Relaxed crystal structures

Ce3MnC3 (Cmcm), relaxed in r2SCAN:
{"group": "Cmcm", "cell": {"a": 8.541, "b": 10.212, "c": 5.342}, "sites": [["Ce", "4c", 0, 0.1169, 0.25], ["Ce", "8g", 0.2018, 0.3764, 0.25], ["Mn", "4c", 0, 0.6971, 0.25], ["C", "4c", 0, 0.8806, 0.25], ["C", "8g", 0.2034, 0.6293, 0.25]]}

Be2SiC2 (P-4m2), relaxed in r2SCAN:
{"group": "P-4m2", "cell": {"a": 3.008, "c": 4.479}, "sites": [["Si", "1a", 0, 0, 0], ["Be", "1c", 0.5, 0.5, 0.5], ["Be", "1d", 0, 0, 0.5], ["C", "2g", 0, 0.5, 0.261]]}

Be18Si5C14 (P-4m2), relaxed in r2SCAN:
{"group": "P-4m2", "cell": {"a": 3.058, "c": 30.47}, "sites": [["Si", "1a", 0, 0, 0], ["Si", "2f", 0.5, 0.5, 0.0718], ["Si", "2e", 0, 0, 0.1435], ["Be", "2e", 0, 0, 0.219], ["Be", "2f", 0.5, 0.5, 0.213], ["Be", "2e", 0, 0, 0.2881], ["Be", "2f", 0.5, 0.5, 0.2865], ["Be", "2e", 0, 0, 0.3584], ["Be", "2f", 0.5, 0.5, 0.358], ["Be", "2e", 0, 0, 0.4292], ["Be", "2f", 0.5, 0.5, 0.429], ["Be", "1c", 0.5, 0.5, 0.5], ["Be", "1d", 0, 0, 0.5], ["C", "2g", 0, 0.5, 0.0359], ["C", "2g", 0, 0.5, 0.8923], ["C", "2g", 0, 0.5, 0.1814], ["C", "2g", 0, 0.5, 0.7481], ["C", "2g", 0, 0.5, 0.3227], ["C", "2g", 0, 0.5, 0.6064], ["C", "2g", 0, 0.5, 0.4645]]}

W2ReB2C2 (P63mc), relaxed in r2SCAN:
{"group": "P6_3mc", "cell": {"a": 2.904, "c": 18.886}, "sites": [["W", "2b", "1/3", "2/3", 0.25], ["W", "2b", "1/3", "2/3", 0.4005], ["Re", "2b", "1/3", "2/3", 0.1006], ["C", "2b", "1/3", "2/3", 0.8249], ["C", "2b", "1/3", "2/3", 0.6733], ["B", "2b", "1/3", "2/3", 0.5192], ["B", "2b", "1/3", "2/3", 0.9843]]}

W5B2C4 (P63/mmc), relaxed in r2SCAN:
{"group": "P6_3/mmc", "cell": {"a": 2.915, "c": 30.408}, "sites": [["W", "2c", "1/3", "2/3", 0.25], ["W", "4f", "1/3", "2/3", 0.1568], ["W", "4f", "1/3", "2/3", 0.0634], ["C", "4f", "1/3", "2/3", 0.7033], ["C", "4f", "1/3", "2/3", 0.61], ["B", "4f", "1/3", "2/3", 0.51]]}

W5B4C3 (P-6m2), relaxed in r2SCAN:
{"group": "P-6m2", "cell": {"a": 2.919, "c": 16.22}, "sites": [["W", "1c", "1/3", "2/3", 0], ["W", "2h", "1/3", "2/3", 0.1749], ["W", "2i", "2/3", "1/3", 0.4125], ["C", "2i", "2/3", "1/3", 0.0875], ["C", "1d", "1/3", "2/3", 0.5], ["B", "2h", "1/3", "2/3", 0.3125], ["B", "2i", "2/3", "1/3", 0.275]]}

W5B4C3 (R3m), relaxed in r2SCAN:
{"group": "R3m", "cell": {"a": 2.952, "c": 46.647}, "sites": [["W", "3a", 0, 0, 0], ["W", "3a", 0, 0, 0.0606], ["W", "3a", 0, 0, 0.1209], ["W", "3a", 0, 0, 0.1908], ["W", "3a", 0, 0, 0.2511], ["B", "3a", 0, 0, 0.2988], ["B", "3a", 0, 0, 0.9522], ["B", "3a", 0, 0, 0.824], ["B", "3a", 0, 0, 0.4876], ["C", "3a", 0, 0, 0.3636], ["C", "3a", 0, 0, 0.4237], ["C", "3a", 0, 0, 0.8879]]}
